Crystal record: Cu5AgZnO8 (Immm)

This crystal was modelled from Cu6ZnO8 (Fm-3m; itself a constructed crystal) by replacing 16.7% of the Cu by Ag in an ordered pattern.

We optimised the atoms and lattice with plane-wave r2SCAN in VASP, keeping the symmetry. For comparison we relaxed it with PBEsol (VASP), the machine-learned potential MACE-MPA-0 and GAM (VASP).

Computing times, on virtual CPUs of a shared AMD EPYC server
Method | k-points | One run
r2SCAN (VASP) | 6×6×6 | not given
PBEsol (VASP) | 6×6×6 | not given
GAM (VASP) | 6×6×6 | not given
MACE-MPA-0 | n/a | under 1 s on 1 CPU
PBEsol+DMFT (w2dynamics) | 6×6×6 | 23 min on 8 CPUs
One run is the wall time to compute the 15-atom cell from scratch, at fixed geometry with those k-points, plus any analysis of its bands, orbitals and charges, which differs between methods. DMFT's k-points and times are for primitive cells, which can have fewer atoms, and one run covers its bands and all the iterations of its loop.

GAM is a nonseparable gradient functional of the Minnesota family, made for molecules, including those with transition metals. The density of states is a broadened average over interpolated bands, and can be 20% or more from the value at the Fermi level itself.

data_Cu5AgZnO8
_symmetry_space_group_name_H-M 'Immm'
_symmetry_Int_Tables_number 71
_cell_length_a 6.448
_cell_length_b 6.63
_cell_length_c 8.926
_cell_angle_alpha 90
_cell_angle_beta 90
_cell_angle_gamma 90
loop_
_atom_site_label
_atom_site_fract_x
_atom_site_fract_y
_atom_site_fract_z
O1 0.2565 0 0.1523
O2 0 0.293 0.1436
Ag1 0.5 0 0
Cu1 0.25 0.25 0.25
Cu2 0 0.5 0
Zn1 0 0 0

Property | Method and value
Formation energy (eV/atom) | r2SCAN gives −0.726, PBEsol gives −0.643, MACE-MPA-0 gives −0.735, GAM gives −0.335
Volume per atom (Å³) | r2SCAN gives 12.72, PBEsol gives 12.64, MACE-MPA-0 gives 13.31, GAM gives 13.84
Bulk modulus (GPa) | MACE-MPA-0 gives 121
Density of states within 0.4 eV of E_F (states/eV per atom) | r2SCAN gives 0.46, PBEsol gives 0.48, GAM gives 0.53

It has no band gap in r2SCAN, and the states at the Fermi level are mainly Cu d and O p. Dynamical mean-field theory (PBEsol+DMFT in w2dynamics; U = 9.4 eV and J = 0.98 eV on Cu d; a static U of 8 eV on O p) describes the paramagnet at 600 K. Such results depend on U and J, and some true Mott insulators stay metals. The paramagnet is a metal whose quasiparticles are damped, so its mass enhancement is rough. It has a mass enhancement of 3.2 and no large unscreened d moment.

At 0 K, MACE-MPA-0 finds no imaginary vibration at the zone centre.